Relaxed crystal structures

Cu23Al8Cl (P4/mmm), no spin, relaxed in r2SCAN:
{"group": "P4/mmm", "cell": {"a": 7.305, "c": 7.426}, "sites": [["Cl", "1a", 0, 0, 0], ["Cu", "1b", 0, 0, 0.5], ["Cu", "1c", 0.5, 0.5, 0], ["Cu", "1d", 0.5, 0.5, 0.5], ["Cu", "2e", 0, 0.5, 0.5], ["Cu", "2f", 0, 0.5, 0], ["Cu", "8s", 0.2594, 0, 0.2564], ["Cu", "8t", 0.2508, 0.5, 0.2518], ["Al", "4j", 0.2588, 0.2588, 0], ["Al", "4k", 0.2475, 0.2475, 0.5]]}

Cu3Al (Pm-3m), relaxed in revTPSS:
{"group": "Pm-3m", "cell": {"a": 3.628}, "sites": [["Cu", "3c", 0, 0.5, 0.5], ["Al", "1a", 0, 0, 0]]}

Cu64Be (Fm-3m), no spin, relaxed in r2SCAN:
{"group": "Fm-3m", "cell": {"a": 14.391}, "sites": [["Be", "4a", 0, 0, 0], ["Cu", "24e", 0.1403, 0, 0], ["Cu", "24e", 0.3747, 0, 0], ["Cu", "96j", 0, 0.1269, 0.2519], ["Cu", "48g", 0.1256, 0.25, 0.25], ["Cu", "32f", 0.1244, 0.1244, 0.1244], ["Cu", "32f", 0.3749, 0.3749, 0.3749]]}
